Relaxed structures: P63/mmc PtSb(10-10) on P63/mmc AgCoO2(10-10)

3 cells of PtSb(10-10) on 2 of AgCoO2(10-10), with [0001] along [1-210]; the film is strained by +3.4% and −1.9% in the plane and −0.6% along its normal. The learned potential PET-MAD placed the film on the substrate, for up to three pairs of terminations. DFT then relaxed up to 6 Å on each side of the interface, with the rest of the substrate held and the rest of the film rigid, and the same atoms of each slab alone.

The interface (36 Ag, 36 Co, 72 O, 24 Pt and 24 Sb atoms), relaxed in r2SCAN+rVV10:
192
Lattice="5.7059 0 0 0 12.2422 0 0 0 50.4" pbc="T T F"
Ag 1.428 3.066 7.175
Ag 4.281 3.066 7.175
O 1.424 0.986 7.259
O 4.277 0.986 7.259
O 1.43 5.143 7.26
O 4.283 5.143 7.26
Co 2.851 0.126 8.052
Co 5.704 0.126 8.052
Co 0.004 6.002 8.052
Co 2.857 6.002 8.052
O 1.431 7.076 8.8
O 4.284 7.076 8.8
Ag 1.428 9.185 8.765
Ag 4.281 9.185 8.765
O 1.425 11.293 8.798
O 4.277 11.293 8.798
Ag 0.001 3.063 9.641
Ag 2.854 3.063 9.641
O 2.852 0.925 9.704
O 5.705 0.925 9.704
O 0.003 5.202 9.7
O 2.856 5.202 9.7
Co 1.428 6.153 10.491
Co 4.281 6.153 10.491
Co 1.425 12.213 10.491
Co 4.278 12.213 10.491
O 0.003 7.086 11.312
O 2.856 7.086 11.312
Ag 0.002 9.183 11.275
Ag 2.854 9.183 11.275
O 0.001 11.277 11.311
O 2.853 11.277 11.311
O 1.427 0.945 12.124
O 4.28 0.945 12.124
Ag 1.427 3.061 12.113
Ag 4.28 3.061 12.113
O 1.428 5.177 12.123
O 4.281 5.177 12.123
Co 0 0 12.949
Co 2.853 0 12.949
Co 0 6.121 12.949
Co 2.853 6.121 12.949
O 1.427 7.08 13.773
O 4.279 7.08 13.773
Ag 1.427 9.182 13.773
Ag 4.279 9.182 13.773
O 1.427 11.283 13.773
O 4.279 11.283 13.773
O 0 0.959 14.597
O 2.853 0.959 14.597
Ag 0 3.061 14.597
Ag 2.853 3.061 14.597
O 0 5.162 14.597
O 2.853 5.162 14.597
Co 1.427 0 15.42
Co 4.279 0 15.42
Co 1.427 6.121 15.42
Co 4.279 6.121 15.42
O 0 7.08 16.244
O 2.853 7.08 16.244
Ag 0 9.182 16.244
Ag 2.853 9.182 16.244
O 0 11.283 16.244
O 2.853 11.283 16.244
O 1.427 0.959 17.067
O 4.279 0.959 17.067
Ag 1.427 3.061 17.067
Ag 4.279 3.061 17.067
O 1.427 5.162 17.067
O 4.279 5.162 17.067
Co 0 0 17.891
Co 2.853 0 17.891
Co 0 6.121 17.891
Co 2.853 6.121 17.891
O 1.427 7.08 18.714
O 4.279 7.08 18.714
Ag 1.427 9.182 18.714
Ag 4.279 9.182 18.714
O 1.427 11.283 18.714
O 4.279 11.283 18.714
O 0 0.959 19.538
O 2.853 0.959 19.538
Ag 0 3.061 19.538
Ag 2.853 3.061 19.538
O 0 5.162 19.538
O 2.853 5.162 19.538
Co 1.427 0 20.362
Co 4.279 0 20.362
Co 1.427 6.121 20.362
Co 4.279 6.121 20.362
O 0 7.08 21.185
O 2.853 7.08 21.185
Ag 0 9.182 21.185
Ag 2.853 9.182 21.185
O 0 11.283 21.185
O 2.853 11.283 21.185
O 1.427 0.959 22.009
O 4.279 0.959 22.009
Ag 1.427 3.061 22.009
Ag 4.279 3.061 22.009
O 1.427 5.162 22.009
O 4.279 5.162 22.009
Co 0 0 22.832
Co 2.853 0 22.832
Co 0 6.121 22.832
Co 2.853 6.121 22.832
O 1.426 7.073 23.656
O 4.279 7.073 23.658
Ag 1.427 9.181 23.664
Ag 4.279 9.181 23.679
O 1.427 11.288 23.654
O 4.279 11.288 23.656
O 0.001 0.961 24.471
O 2.853 0.961 24.471
Ag 2.856 3.059 24.53
Ag 5.703 3.059 24.53
O 0.001 5.158 24.469
O 2.852 5.157 24.469
Co 1.427 0.015 25.286
Co 4.28 0.019 25.297
Co 1.427 6.102 25.286
Co 4.279 6.097 25.297
O 2.858 7.042 26.111
O 5.701 7.042 26.111
O 2.858 11.315 26.109
O 5.701 11.315 26.109
Ag 0.034 9.178 26.155
Ag 2.82 9.178 26.155
O 1.427 0.974 26.941
O 4.28 0.977 26.948
O 1.427 5.138 26.938
O 4.279 5.135 26.945
Ag 1.427 3.056 27.068
Ag 4.28 3.056 27.106
Co 0.037 6.122 27.725
Co 2.816 6.122 27.725
Co 0.037 12.23 27.726
Co 2.817 12.23 27.726
O 1.427 7.03 28.5
O 4.279 7.041 28.491
Ag 4.28 9.174 28.487
O 1.427 11.32 28.498
O 4.28 11.308 28.489
Ag 1.427 9.175 28.82
Sb 4.279 3.051 30.107
Sb 4.28 7.047 30.549
Sb 4.279 11.297 30.548
Pt 0.015 1.089 31.407
Pt 2.839 1.089 31.407
Pt 0.014 5.012 31.407
Pt 2.838 5.012 31.407
Pt 0.013 9.172 31.413
Pt 2.841 9.172 31.413
Sb 1.427 3.05 32.537
Sb 1.427 7.102 32.545
Sb 1.427 11.241 32.545
Sb 4.279 1.025 33.764
Sb 4.28 5.075 33.764
Sb 4.28 9.171 33.776
Pt 0.003 3.05 34.936
Pt 2.85 3.05 34.936
Pt 0.002 7.124 34.934
Pt 2.851 7.124 34.933
Pt 0.002 11.219 34.934
Pt 2.851 11.219 34.934
Sb 1.427 1.01 36.12
Sb 1.427 5.091 36.12
Sb 1.427 9.171 36.12
Sb 4.28 3.051 37.293
Sb 4.28 7.131 37.293
Sb 4.28 11.212 37.293
Pt 2.858 1.01 38.48
Pt 5.698 1.01 38.483
Pt 2.858 5.091 38.48
Pt 5.698 5.091 38.483
Pt 2.858 9.172 38.48
Pt 5.698 9.172 38.483
Sb 1.425 3.049 39.639
Sb 1.425 7.13 39.639
Sb 1.425 11.211 39.639
Sb 4.279 1.007 40.906
Sb 4.279 5.087 40.906
Sb 4.279 9.168 40.906
Pt 0.021 3.043 41.939
Pt 2.827 3.047 41.935
Pt 0.021 7.124 41.939
Pt 2.827 7.128 41.935
Pt 0.021 11.205 41.939
Pt 2.827 11.209 41.935
Sb 1.428 1.008 43.175
Sb 1.428 5.088 43.175
Sb 1.428 9.169 43.175

The strained slab of P63/mmc PtSb(10-10) alone (24 Pt and 24 Sb atoms), relaxed in r2SCAN+rVV10:
48
Lattice="5.7059 0 0 0 12.2422 0 0 0 26.88" pbc="T T F"
Sb 4.281 3.048 7.031
Sb 4.281 7.128 7.031
Sb 4.281 11.209 7.031
Pt 2.873 1.006 8.223
Pt 5.689 1.007 8.223
Pt 2.873 5.087 8.223
Pt 5.689 5.088 8.223
Pt 2.873 9.168 8.223
Pt 5.689 9.169 8.223
Sb 1.428 3.047 9.238
Sb 1.428 7.128 9.238
Sb 1.428 11.209 9.238
Sb 4.281 1.009 10.525
Sb 4.281 5.09 10.525
Sb 4.281 9.171 10.525
Pt 0.01 3.05 11.668
Pt 2.845 3.05 11.666
Pt 0.01 7.13 11.668
Pt 2.845 7.13 11.666
Pt 0.01 11.211 11.668
Pt 2.845 11.211 11.666
Sb 1.428 1.01 12.855
Sb 1.428 5.09 12.855
Sb 1.428 9.171 12.855
Sb 4.281 3.05 14.028
Sb 4.281 7.131 14.028
Sb 4.281 11.212 14.028
Pt 2.859 1.01 15.216
Pt 5.699 1.01 15.218
Pt 2.859 5.091 15.216
Pt 5.699 5.091 15.218
Pt 2.859 9.171 15.216
Pt 5.699 9.171 15.218
Sb 1.426 3.049 16.374
Sb 1.426 7.129 16.374
Sb 1.426 11.21 16.374
Sb 4.281 1.006 17.641
Sb 4.281 5.087 17.641
Sb 4.281 9.168 17.641
Pt 0.022 3.043 18.674
Pt 2.829 3.047 18.67
Pt 0.022 7.124 18.674
Pt 2.829 7.128 18.67
Pt 0.022 11.204 18.674
Pt 2.829 11.209 18.67
Sb 1.429 1.007 19.91
Sb 1.429 5.088 19.91
Sb 1.429 9.169 19.91
